Relaxed structures: I4/mmm ZrAl3(001) on Fm-3m Au(111)

7 cells of ZrAl3(001) on 15 of Au(111), with [2-10] along [01-1]; the film is strained by +1.1% and −2.7% in the plane and +0.6% along its normal. The learned potential PET-MAD placed the film on the substrate, for up to three pairs of terminations. DFT then relaxed up to 6 Å on each side of the interface, with the rest of the substrate held and the rest of the film rigid, and the same atoms of each slab alone.

The interface (84 Al, 75 Au and 28 Zr atoms), relaxed in r2SCAN+rVV10:
187
Lattice="-4.361 -7.5535 0 10.1757 -7.5535 0 0 0 40.32" pbc="T T F"
Au 5.816 -13.431 6.812
Au 1.455 -10.913 6.812
Au 4.363 -10.913 6.812
Au 7.27 -10.913 6.812
Au -2.906 -8.396 6.812
Au 0.002 -8.396 6.812
Au 2.909 -8.396 6.812
Au 5.816 -8.396 6.812
Au 8.724 -8.396 6.812
Au -1.452 -5.878 6.812
Au 1.455 -5.878 6.812
Au 4.362 -5.878 6.812
Au 7.27 -5.878 6.812
Au 0.001 -3.36 6.812
Au 2.909 -3.36 6.812
Au 4.361 -12.593 9.24
Au 0 -10.075 9.24
Au 2.908 -10.075 9.24
Au 5.815 -10.075 9.24
Au -1.454 -7.558 9.24
Au 1.454 -7.558 9.24
Au 4.361 -7.558 9.24
Au 7.269 -7.558 9.24
Au -2.907 -5.04 9.24
Au 0 -5.04 9.24
Au 2.908 -5.04 9.24
Au 5.815 -5.04 9.24
Au -1.454 -2.522 9.24
Au 1.454 -2.522 9.24
Au 0 -0.004 9.24
Au 2.907 -11.75 11.611
Au 5.815 -11.75 11.611
Au -1.454 -9.232 11.611
Au 1.454 -9.232 11.611
Au 4.361 -9.232 11.611
Au 7.268 -9.232 11.611
Au -2.907 -6.714 11.611
Au 0 -6.714 11.611
Au 2.907 -6.714 11.611
Au 5.815 -6.714 11.611
Au 8.722 -6.714 11.611
Au -1.454 -4.196 11.611
Au 1.454 -4.196 11.611
Au 4.361 -4.196 11.611
Au 0 -1.679 11.611
Au -2.962 -8.431 13.902
Au -0.008 -8.405 13.913
Au 5.848 -8.357 13.934
Au 1.434 -5.827 13.929
Au 4.405 -5.791 13.917
Au 2.858 -3.327 13.937
Au 5.785 -13.438 14.006
Au 1.52 -10.857 13.987
Au 2.995 -8.377 13.956
Au 8.694 -8.442 13.995
Au -1.454 -5.913 14.007
Au 7.313 -5.815 13.98
Au 4.383 -10.902 14.117
Au 7.25 -10.941 14.055
Au -0.093 -3.398 14.083
Au 1.464 -7.532 16.153
Au 0.007 -10.132 16.304
Au -1.564 -7.862 16.313
Au 7.369 -7.38 16.332
Au 4.561 -7.235 16.314
Au 2.969 -4.994 16.285
Au -0.013 -0.182 16.326
Au 5.806 -9.824 16.433
Au -2.844 -5.283 16.416
Au 6.103 -4.776 16.461
Au 1.276 -2.765 16.489
Au -0.031 -5.346 16.616
Au 4.614 -12.43 16.701
Au 8.541 -10.238 16.706
Au 2.988 -9.695 16.661
Al 4.621 -5.501 18.442
Al 6.012 -13.978 18.538
Al 6.593 -11.331 18.492
Al 7.173 -8.684 18.545
Al 7.543 -5.982 18.547
Al 1.864 -4.811 18.544
Al 2.754 -2.043 18.459
Al -0.177 -1.57 18.544
Al 1.137 -10.304 18.555
Al 4.272 -8.231 18.605
Al 1.515 -7.563 18.642
Al -1.243 -6.867 18.596
Al 3.838 -10.903 18.675
Al -0.829 -4.2 18.682
Al -2.933 -8.057 20.605
Al 5.946 -7.047 20.609
Al 3.686 -3.777 20.564
Al 4.915 -12.427 20.674
Zr 2.097 -11.913 20.741
Al 8.273 -10.231 20.675
Al 2.658 -9.203 20.684
Zr -0.137 -8.628 20.733
Zr 8.775 -7.552 20.739
Zr 3.151 -6.478 20.731
Al 0.356 -5.903 20.68
Zr 0.917 -3.192 20.738
Zr 5.475 -9.74 20.752
Zr -2.462 -5.366 20.751
Al 6.074 -14.026 22.802
Al 6.595 -11.33 22.813
Al 3.786 -10.799 22.802
Al 0.983 -10.261 22.794
Al 7.115 -8.633 22.802
Al 4.308 -8.1 22.799
Al 1.507 -7.553 22.8
Al -1.296 -7.006 22.799
Al 7.624 -5.945 22.799
Al 4.819 -5.407 22.792
Al 2.03 -4.846 22.792
Al -0.772 -4.308 22.802
Al 2.555 -2.145 22.792
Al -0.249 -1.608 22.798
Zr 2.129 -11.869 24.838
Zr 5.452 -9.711 24.838
Zr -0.155 -8.632 24.838
Zr 8.775 -7.553 24.838
Zr 3.168 -6.474 24.838
Zr -2.439 -5.395 24.838
Zr 0.883 -3.237 24.838
Al 4.933 -12.409 24.94
Al 8.255 -10.251 24.94
Al 2.648 -9.172 24.94
Al -2.959 -8.093 24.94
Al 5.971 -7.014 24.94
Al 0.364 -5.935 24.94
Al 3.687 -3.777 24.94
Al 6.075 -14.028 27.098
Al 6.595 -11.327 27.101
Al 3.791 -10.791 27.098
Al 0.988 -10.248 27.101
Al 7.113 -8.633 27.098
Al 4.31 -8.09 27.101
Al 1.506 -7.553 27.098
Al -1.297 -7.011 27.101
Al 7.633 -5.932 27.101
Al 4.829 -5.395 27.098
Al 2.026 -4.853 27.101
Al -0.778 -4.316 27.098
Al 2.545 -2.158 27.098
Al -0.258 -1.615 27.101
Al 2.13 -11.868 29.203
Al 5.453 -9.71 29.203
Al -0.155 -8.631 29.203
Al 8.775 -7.552 29.203
Al 3.168 -6.473 29.203
Al -2.439 -5.394 29.203
Al 0.884 -3.236 29.203
Zr 4.934 -12.408 29.364
Zr 8.257 -10.25 29.364
Zr 2.65 -9.171 29.364
Zr -2.957 -8.091 29.364
Zr 5.973 -7.012 29.364
Zr 0.366 -5.933 29.364
Zr 3.688 -3.775 29.364
Al 6.074 -14.023 31.39
Al 6.592 -11.326 31.39
Al 3.789 -10.786 31.39
Al 0.985 -10.247 31.39
Al 7.112 -8.628 31.39
Al 4.308 -8.089 31.39
Al 1.505 -7.549 31.39
Al -1.299 -7.01 31.39
Al 7.631 -5.931 31.39
Al 4.828 -5.39 31.39
Al 2.024 -4.852 31.39
Al -0.779 -4.311 31.39
Al 2.543 -2.153 31.39
Al -0.261 -1.615 31.39
Zr 4.929 -12.406 33.352
Zr 8.252 -10.248 33.352
Zr 2.645 -9.169 33.352
Zr -2.962 -8.09 33.352
Zr 5.967 -7.011 33.352
Zr 0.36 -5.932 33.352
Zr 3.683 -3.774 33.352
Al 2.124 -11.864 33.511
Al 5.446 -9.705 33.511
Al -0.161 -8.626 33.511
Al 8.769 -7.547 33.511
Al 3.162 -6.468 33.511
Al -2.445 -5.389 33.511
Al 0.878 -3.231 33.511

The strained slab of I4/mmm ZrAl3(001) alone (84 Al and 28 Zr atoms), relaxed in r2SCAN+rVV10:
112
Lattice="-4.361 -7.5535 0 10.1757 -7.5535 0 0 0 28" pbc="T T F"
Al 6.079 -14.024 6.539
Al 6.598 -11.326 6.537
Al 3.795 -10.787 6.539
Al 0.991 -10.247 6.537
Al 7.117 -8.628 6.539
Al 4.314 -8.089 6.537
Al 1.51 -7.55 6.539
Al -1.293 -7.01 6.537
Al 7.636 -5.931 6.538
Al 4.833 -5.391 6.539
Al 2.03 -4.851 6.537
Al -0.774 -4.312 6.539
Al 2.548 -2.154 6.539
Al -0.255 -1.614 6.537
Al 4.937 -12.405 8.626
Al 8.26 -10.247 8.626
Al 2.653 -9.168 8.626
Al -2.954 -8.089 8.626
Al 5.976 -7.01 8.626
Al 0.369 -5.931 8.626
Al 3.691 -3.772 8.626
Zr 2.134 -11.866 8.704
Zr 5.457 -9.707 8.704
Zr -0.151 -8.628 8.704
Zr 8.779 -7.549 8.704
Zr 3.172 -6.47 8.704
Zr -2.435 -5.391 8.704
Zr 0.888 -3.233 8.704
Al 6.08 -14.024 10.773
Al 6.599 -11.326 10.773
Al 3.796 -10.786 10.773
Al 0.992 -10.247 10.773
Al 7.119 -8.628 10.773
Al 4.315 -8.088 10.773
Al 1.512 -7.549 10.773
Al -1.292 -7.01 10.773
Al 7.637 -5.931 10.773
Al 4.834 -5.391 10.773
Al 2.031 -4.852 10.773
Al -0.773 -4.312 10.773
Al 2.55 -2.154 10.773
Al -0.254 -1.614 10.773
Zr 2.136 -11.865 12.812
Zr 5.458 -9.707 12.812
Zr -0.148 -8.627 12.812
Zr 8.781 -7.548 12.812
Zr 3.174 -6.469 12.812
Zr -2.433 -5.39 12.812
Zr 0.89 -3.232 12.812
Al 4.939 -12.405 12.914
Al 8.262 -10.247 12.914
Al 2.655 -9.168 12.914
Al -2.952 -8.088 12.914
Al 5.977 -7.009 12.914
Al 0.37 -5.93 12.914
Al 3.693 -3.772 12.914
Al 6.082 -14.023 15.071
Al 6.601 -11.322 15.074
Al 3.797 -10.786 15.071
Al 0.994 -10.243 15.074
Al 7.12 -8.628 15.071
Al 4.317 -8.085 15.074
Al 1.513 -7.549 15.071
Al -1.29 -7.006 15.074
Al 7.64 -5.927 15.074
Al 4.835 -5.391 15.071
Al 2.033 -4.848 15.074
Al -0.771 -4.312 15.071
Al 2.551 -2.153 15.071
Al -0.252 -1.611 15.074
Al 2.136 -11.864 17.177
Al 5.459 -9.705 17.177
Al -0.148 -8.626 17.177
Al 8.782 -7.547 17.177
Al 3.175 -6.468 17.177
Al -2.432 -5.389 17.177
Al 0.89 -3.231 17.177
Zr 4.941 -12.403 17.338
Zr 8.264 -10.245 17.338
Zr 2.657 -9.166 17.338
Zr -2.95 -8.087 17.338
Zr 5.979 -7.008 17.338
Zr 0.372 -5.929 17.338
Zr 3.695 -3.771 17.338
Al 6.08 -14.018 19.363
Al 6.599 -11.322 19.363
Al 3.796 -10.781 19.363
Al 0.992 -10.243 19.363
Al 7.119 -8.623 19.363
Al 4.315 -8.085 19.363
Al 1.512 -7.544 19.363
Al -1.292 -7.005 19.363
Al 7.637 -5.926 19.363
Al 4.834 -5.386 19.363
Al 2.03 -4.847 19.363
Al -0.773 -4.307 19.363
Al 2.55 -2.148 19.363
Al -0.254 -1.61 19.363
Zr 4.935 -12.402 21.325
Zr 8.258 -10.243 21.325
Zr 2.651 -9.164 21.325
Zr -2.956 -8.085 21.325
Zr 5.974 -7.006 21.325
Zr 0.367 -5.927 21.325
Zr 3.689 -3.769 21.325
Al 2.13 -11.859 21.485
Al 5.453 -9.701 21.485
Al -0.154 -8.622 21.485
Al 8.775 -7.543 21.485
Al 3.168 -6.463 21.485
Al -2.439 -5.384 21.485
Al 0.884 -3.226 21.485

The interface (84 Al, 75 Au and 28 Zr atoms), relaxed in r2SCAN+rVV10:
187
Lattice="-4.361 -7.5535 0 10.1757 -7.5535 0 0 0 40.32" pbc="T T F"
Au 5.816 -13.431 6.744
Au 1.455 -10.913 6.744
Au 4.363 -10.913 6.744
Au 7.27 -10.913 6.744
Au -2.906 -8.396 6.744
Au 0.002 -8.396 6.744
Au 2.909 -8.396 6.744
Au 5.816 -8.396 6.744
Au 8.724 -8.396 6.744
Au -1.452 -5.878 6.744
Au 1.455 -5.878 6.744
Au 4.362 -5.878 6.744
Au 7.27 -5.878 6.744
Au 0.001 -3.36 6.744
Au 2.909 -3.36 6.744
Au 4.361 -12.593 9.172
Au 0 -10.075 9.172
Au 2.908 -10.075 9.172
Au 5.815 -10.075 9.172
Au -1.454 -7.558 9.172
Au 1.454 -7.558 9.172
Au 4.361 -7.558 9.172
Au 7.269 -7.558 9.172
Au -2.907 -5.04 9.172
Au 0 -5.04 9.172
Au 2.908 -5.04 9.172
Au 5.815 -5.04 9.172
Au -1.454 -2.522 9.172
Au 1.454 -2.522 9.172
Au 0 -0.004 9.172
Au 2.907 -11.75 11.543
Au 5.815 -11.75 11.543
Au -1.454 -9.232 11.543
Au 1.454 -9.232 11.543
Au 4.361 -9.232 11.543
Au 7.268 -9.232 11.543
Au -2.907 -6.714 11.543
Au 0 -6.714 11.543
Au 2.907 -6.714 11.543
Au 5.815 -6.714 11.543
Au 8.722 -6.714 11.543
Au -1.454 -4.196 11.543
Au 1.454 -4.196 11.543
Au 4.361 -4.196 11.543
Au 0 -1.679 11.543
Au 5.889 -13.325 13.769
Au 2.821 -8.444 13.827
Au 4.294 -10.886 13.852
Au 7.36 -10.874 13.945
Au -0.027 -8.454 13.925
Au -2.85 -8.393 13.864
Au 5.871 -8.4 13.881
Au 8.761 -8.348 13.935
Au 1.447 -5.865 13.948
Au 4.346 -5.92 13.924
Au 7.258 -5.9 13.919
Au 1.39 -10.965 13.988
Au -1.391 -5.817 13.952
Au 0.06 -3.325 13.968
Au 2.893 -3.412 14.065
Au 4.477 -12.618 16.136
Au 4.247 -7.913 16.134
Au -4.17 -7.252 16.087
Au 5.751 -10.167 16.188
Au 1.427 -7.69 16.272
Au -1.304 -7.381 16.295
Au 8.824 -9.86 16.384
Au 5.883 -5.308 16.379
Au 1.455 -2.184 16.449
Au 2.751 -10.325 16.451
Au -0.151 -10.244 16.51
Au 3.094 -5.352 16.459
Au -2.624 -4.825 16.456
Au 0.33 -4.824 16.493
Au 7.252 -7.651 16.567
Al 4.123 -9.673 18.542
Al 6.269 -12.951 18.583
Al -1.548 -8.648 18.572
Al 1.778 -6.438 18.567
Al 5.037 -4.237 18.581
Al -0.46 -3.281 18.61
Zr 3.443 -12.39 18.672
Zr 6.95 -10.23 18.678
Zr 1.288 -9.136 18.738
Zr 4.639 -6.94 18.681
Zr -1.061 -5.937 18.742
Zr 2.285 -3.766 18.723
Zr -0.036 -0.588 18.659
Al 7.388 -7.534 19.008
Al 4.706 -13.995 20.742
Al 5.198 -11.312 20.674
Al 2.412 -10.758 20.731
Al -0.411 -10.226 20.739
Al 5.699 -8.631 20.744
Al 2.939 -8.062 20.699
Al 0.112 -7.539 20.726
Al -2.713 -7.015 20.701
Al 3.433 -5.372 20.726
Al 0.636 -4.851 20.743
Al -2.19 -4.317 20.736
Al 1.153 -2.148 20.726
Al 8.548 -9.19 20.781
Al 6.217 -5.883 20.782
Zr 3.55 -12.382 22.766
Zr 6.851 -10.245 22.767
Zr 1.259 -9.152 22.75
Zr 4.569 -6.995 22.766
Zr -1.034 -5.923 22.752
Zr 2.293 -3.76 22.764
Zr 0.017 -0.526 22.769
Al 6.344 -12.936 22.907
Al 4.057 -9.692 22.909
Al -1.546 -8.619 22.904
Al 7.381 -7.537 22.882
Al 1.772 -6.457 22.904
Al 5.099 -4.294 22.916
Al -0.512 -3.227 22.916
Al 4.682 -14.01 25.034
Al 5.2 -11.315 25.03
Al 2.397 -10.773 25.034
Al -0.407 -10.236 25.03
Al 8.523 -9.157 25.03
Al 5.72 -8.614 25.034
Al 2.916 -8.078 25.03
Al 0.113 -7.535 25.034
Al -2.691 -6.999 25.03
Al 6.239 -5.92 25.03
Al 3.436 -5.377 25.034
Al 0.632 -4.841 25.03
Al -2.171 -4.298 25.034
Al 1.151 -2.14 25.034
Al 3.538 -12.392 27.191
Al 6.86 -10.234 27.191
Al 1.253 -9.155 27.191
Al 4.576 -6.997 27.191
Al -1.031 -5.917 27.191
Al 2.292 -3.759 27.191
Al 0.007 -0.522 27.191
Zr 6.342 -12.931 27.293
Zr 4.057 -9.694 27.293
Zr -1.55 -8.615 27.293
Zr 7.38 -7.536 27.293
Zr 1.773 -6.457 27.293
Zr 5.096 -4.298 27.293
Zr -0.511 -3.22 27.293
Al 4.678 -14.012 29.328
Al 5.194 -11.315 29.327
Al 2.393 -10.774 29.328
Al -0.413 -10.236 29.327
Al 8.517 -9.157 29.327
Al 5.716 -8.616 29.328
Al 2.91 -8.078 29.327
Al 0.109 -7.537 29.328
Al -2.698 -6.999 29.327
Al 6.232 -5.92 29.327
Al 3.432 -5.379 29.328
Al 0.625 -4.84 29.327
Al -2.175 -4.3 29.328
Al 1.147 -2.142 29.328
Zr 6.339 -12.932 31.374
Zr 4.054 -9.695 31.374
Zr -1.553 -8.616 31.374
Zr 7.377 -7.537 31.374
Zr 1.77 -6.458 31.374
Zr 5.093 -4.3 31.374
Zr -0.514 -3.221 31.374
Al 3.533 -12.393 31.467
Al 6.856 -10.235 31.467
Al 1.249 -9.156 31.467
Al 4.572 -6.998 31.467
Al -1.035 -5.919 31.467
Al 2.287 -3.76 31.467
Al 0.003 -0.523 31.467
Al 4.678 -14.012 33.587
Al 5.194 -11.312 33.588
Al 2.393 -10.774 33.587
Al -0.413 -10.233 33.588
Al 8.517 -9.154 33.588
Al 5.716 -8.616 33.587
Al 2.91 -8.075 33.588
Al 0.109 -7.537 33.587
Al -2.697 -6.996 33.588
Al 6.232 -5.917 33.588
Al 3.432 -5.379 33.587
Al 0.625 -4.838 33.588
Al -2.175 -4.3 33.587
Al 1.147 -2.142 33.587

The strained slab of I4/mmm ZrAl3(001) alone (84 Al and 28 Zr atoms), relaxed in r2SCAN+rVV10:
112
Lattice="-4.361 -7.5535 0 10.1757 -7.5535 0 0 0 28" pbc="T T F"
Al 6.347 -12.927 6.467
Al 4.062 -9.69 6.467
Al -1.544 -8.611 6.467
Al 7.385 -7.531 6.467
Al 1.778 -6.452 6.467
Al 5.101 -4.294 6.467
Al -0.506 -3.215 6.467
Zr 3.543 -12.387 6.651
Zr 6.866 -10.229 6.651
Zr 1.259 -9.15 6.651
Zr 4.582 -6.992 6.651
Zr -1.025 -5.912 6.651
Zr 2.298 -3.754 6.651
Zr 0.013 -0.517 6.651
Al 4.685 -14.006 8.616
Al 5.205 -11.308 8.618
Al 2.401 -10.768 8.616
Al -0.402 -10.229 8.618
Al 8.527 -9.15 8.618
Al 5.724 -8.61 8.616
Al 2.92 -8.071 8.618
Al 0.117 -7.531 8.616
Al -2.687 -6.992 8.618
Al 6.243 -5.912 8.618
Al 3.439 -5.373 8.616
Al 0.636 -4.833 8.618
Al -2.168 -4.294 8.616
Al 1.155 -2.136 8.616
Zr 3.543 -12.387 10.661
Zr 6.865 -10.229 10.661
Zr 1.258 -9.15 10.661
Zr 4.581 -6.992 10.661
Zr -1.026 -5.912 10.661
Zr 2.297 -3.754 10.661
Zr 0.012 -0.517 10.661
Al 6.347 -12.927 10.791
Al 4.062 -9.689 10.791
Al -1.545 -8.61 10.791
Al 7.385 -7.531 10.791
Al 1.778 -6.452 10.791
Al 5.101 -4.294 10.791
Al -0.506 -3.215 10.791
Al 4.686 -14.005 12.929
Al 5.205 -11.31 12.926
Al 2.402 -10.768 12.929
Al -0.402 -10.231 12.926
Al 8.527 -9.152 12.926
Al 5.724 -8.609 12.929
Al 2.92 -8.073 12.926
Al 0.117 -7.53 12.929
Al -2.687 -6.994 12.926
Al 6.243 -5.915 12.926
Al 3.44 -5.372 12.929
Al 0.636 -4.836 12.926
Al -2.167 -4.293 12.929
Al 1.156 -2.135 12.929
Al 3.542 -12.387 15.087
Al 6.865 -10.229 15.087
Al 1.258 -9.149 15.087
Al 4.58 -6.991 15.087
Al -1.027 -5.912 15.087
Al 2.296 -3.754 15.087
Al 0.012 -0.517 15.087
Zr 6.346 -12.926 15.189
Zr 4.062 -9.689 15.189
Zr -1.545 -8.61 15.189
Zr 7.384 -7.531 15.189
Zr 1.777 -6.452 15.189
Zr 5.1 -4.293 15.189
Zr -0.507 -3.214 15.189
Al 4.682 -14.007 17.223
Al 5.198 -11.31 17.223
Al 2.398 -10.769 17.223
Al -0.409 -10.231 17.223
Al 8.521 -9.152 17.223
Al 5.72 -8.611 17.223
Al 2.914 -8.073 17.223
Al 0.113 -7.532 17.223
Al -2.693 -6.993 17.223
Al 6.237 -5.914 17.223
Al 3.436 -5.374 17.223
Al 0.63 -4.835 17.223
Al -2.171 -4.295 17.223
Al 1.152 -2.137 17.223
Zr 6.343 -12.927 19.27
Zr 4.059 -9.69 19.27
Zr -1.549 -8.611 19.27
Zr 7.381 -7.532 19.27
Zr 1.774 -6.453 19.27
Zr 5.097 -4.295 19.27
Zr -0.51 -3.215 19.27
Al 3.538 -12.388 19.363
Al 6.86 -10.23 19.363
Al 1.253 -9.151 19.363
Al 4.576 -6.993 19.363
Al -1.031 -5.914 19.363
Al 2.292 -3.755 19.363
Al 0.007 -0.518 19.363
Al 4.682 -14.007 21.482
Al 5.198 -11.307 21.484
Al 2.398 -10.769 21.482
Al -0.409 -10.228 21.484
Al 8.521 -9.149 21.484
Al 5.72 -8.611 21.482
Al 2.914 -8.07 21.484
Al 0.113 -7.532 21.482
Al -2.693 -6.991 21.484
Al 6.237 -5.912 21.484
Al 3.436 -5.374 21.482
Al 0.629 -4.832 21.484
Al -2.171 -4.295 21.482
Al 1.152 -2.137 21.482
